Relaxed surfaces of Ca2Pd2Cd (C2/c)

Miller indices refer to the conventional cell with roughly a = 10.2 Å, b = 5.8 Å, c = 8.1 Å, beta = 104.7°. A slab's termination, or an adsorbate's site, needn't be the most stable one. Unless it was free, the lattice is the bulk crystal's, which may come from another functional.

A (101) slab (16 Ca, 8 Cd and 16 Pd atoms), relaxed in r2SCAN:
40
Lattice="5.6495 0 0 0 14.6878 0 0 0 24.4275" pbc="T T F"
Pd 4.889 6.105 7.821
Pd 3.585 13.449 7.821
Ca 2.112 1.357 7.878
Ca 0.713 8.701 7.878
Cd 4.873 3.431 8.004
Cd 3.601 10.775 8.004
Ca 2.051 5.291 8.388
Ca 0.774 12.635 8.388
Pd 4.943 0.839 8.774
Pd 3.531 8.183 8.774
Pd 0.917 2.947 10.117
Pd 1.908 10.291 10.117
Ca 4.856 5.764 10.607
Ca 3.619 13.108 10.607
Cd 0.933 0.319 10.87
Cd 1.892 7.663 10.87
Ca 3.734 2.208 11.113
Ca 4.74 9.552 11.113
Pd 2.081 4.992 11.42
Pd 0.743 12.336 11.42
Pd 3.568 7.268 13.007
Pd 4.906 14.612 13.007
Ca 0.91 2.708 13.315
Ca 1.915 10.052 13.315
Cd 3.758 4.598 13.558
Cd 4.717 11.941 13.558
Ca 0.794 6.496 13.82
Ca 2.031 13.84 13.82
Pd 3.742 1.969 14.31
Pd 4.733 9.313 14.31
Pd 2.119 4.077 15.654
Pd 0.706 11.421 15.654
Ca 3.598 6.969 16.04
Ca 4.876 14.313 16.04
Cd 2.049 1.485 16.424
Cd 0.776 8.829 16.424
Ca 4.937 3.559 16.549
Ca 3.538 10.903 16.549
Pd 0.76 6.156 16.606
Pd 2.065 13.499 16.606

A (11-1) slab (12 Ca, 6 Cd and 12 Pd atoms), relaxed in r2SCAN:
30
Lattice="5.811 0 0 1.1254 8.8011 0 0 0 27.4985" pbc="T T F"
Cd 3.357 5.779 7.56
Ca 3.415 2.336 7.93
Ca 6.266 7.151 8.515
Pd 3.343 8.309 8.451
Pd 5.027 4.419 9.268
Pd 1.875 4.376 9.374
Ca 0.656 1.61 10.018
Pd 3.717 0.526 10.349
Ca 3.519 6.487 10.843
Cd 3.53 3.13 11.155
Cd 6.48 7.867 11.93
Ca 0.644 4.51 12.177
Pd 5.245 1.703 12.725
Ca 2.449 0.526 13.102
Pd 2.293 6.586 13.701
Pd 4.962 6.544 13.798
Ca 3.681 3.803 14.397
Pd 0.884 2.625 14.773
Ca 6.611 8.62 15.321
Cd 0.775 5.263 15.568
Cd 2.599 1.198 16.343
Ca 3.736 6.643 16.655
Pd 2.413 3.802 17.149
Ca 5.474 2.719 17.48
Pd 5.38 8.754 18.125
Pd 2.228 8.711 18.23
Pd 3.912 4.821 19.047
Ca 0.989 5.979 18.984
Ca 2.715 1.993 19.569
Cd 3.898 7.351 19.939

A (010) slab (16 Ca, 8 Cd and 16 Pd atoms), relaxed in r2SCAN:
40
Lattice="8.2157 0 0 2.7435 9.779 0 0 0 24.7333" pbc="T T F"
Cd 2.054 0 7.497
Ca 2.323 3.428 7.661
Ca 4.529 6.351 7.661
Pd 4.343 1.314 7.838
Pd 2.508 8.465 7.838
Cd 7.534 4.889 8.545
Ca 7.337 1.47 8.641
Ca 7.731 8.309 8.641
Pd 5.143 3.658 8.807
Pd 9.924 6.121 8.807
Pd 1.024 3.556 10.241
Pd 5.828 6.223 10.241
Ca 3.294 1.431 10.431
Ca 3.557 8.348 10.431
Cd 3.426 4.889 10.513
Cd 6.162 0 11.486
Pd 8.547 1.326 11.537
Ca 6.293 3.433 11.518
Ca 8.774 6.346 11.518
Pd 6.521 8.453 11.537
Cd 2.054 0 13.248
Pd 4.439 1.326 13.196
Ca 2.185 3.433 13.216
Ca 4.666 6.346 13.216
Pd 2.413 8.453 13.196
Cd 7.534 4.889 14.22
Ca 7.402 1.431 14.302
Ca 7.665 8.348 14.302
Pd 5.132 3.556 14.493
Pd 9.935 6.223 14.493
Pd 1.035 3.658 15.927
Pd 5.816 6.121 15.927
Ca 3.229 1.47 16.093
Ca 3.623 8.309 16.093
Cd 3.426 4.889 16.189
Pd 8.451 1.314 16.896
Pd 6.616 8.465 16.896
Ca 6.431 3.428 17.072
Ca 8.636 6.351 17.072
Cd 6.162 0 17.236

A (001) slab (16 Ca, 8 Cd and 16 Pd atoms), relaxed in r2SCAN:
40
Lattice="5.6495 0 0 0 10.1565 0 0 0 30.8407" pbc="T T F"
Cd 1.855 0.595 7.616
Ca 2.044 3.893 8.432
Ca 4.815 8.865 8.404
Pd 2.002 8.733 9.432
Pd 3.625 1.404 9.501
Pd 4.884 3.779 9.523
Pd 0.743 6.368 9.557
Ca 0.86 1.169 10.702
Ca 3.663 6.24 10.713
Cd 3.689 9.609 11.413
Cd 0.89 4.524 11.509
Ca 3.682 2.797 12.236
Ca 0.836 7.87 12.217
Pd 0.809 2.607 13.435
Pd 3.619 7.716 13.382
Pd 2.052 0.245 13.473
Pd 4.85 5.342 13.508
Ca 4.821 0.079 14.6
Ca 1.993 5.151 14.619
Cd 4.765 3.417 15.434
Cd 1.94 8.489 15.406
Ca 1.996 1.67 16.241
Ca 4.818 6.755 16.222
Pd 2.025 6.564 17.332
Pd 4.877 1.504 17.367
Pd 3.634 9.299 17.405
Pd 0.794 4.19 17.459
Ca 3.66 4.036 18.624
Ca 0.858 9.109 18.604
Cd 3.715 7.382 19.332
Cd 0.865 2.297 19.427
Ca 3.685 0.58 20.138
Ca 0.838 5.666 20.127
Pd 0.8 0.346 21.34
Pd 3.568 5.538 21.284
Pd 2.059 8.127 21.318
Pd 4.827 3.173 21.409
Ca 1.99 3.041 22.437
Ca 4.869 8.013 22.409
Cd 4.68 1.154 23.224
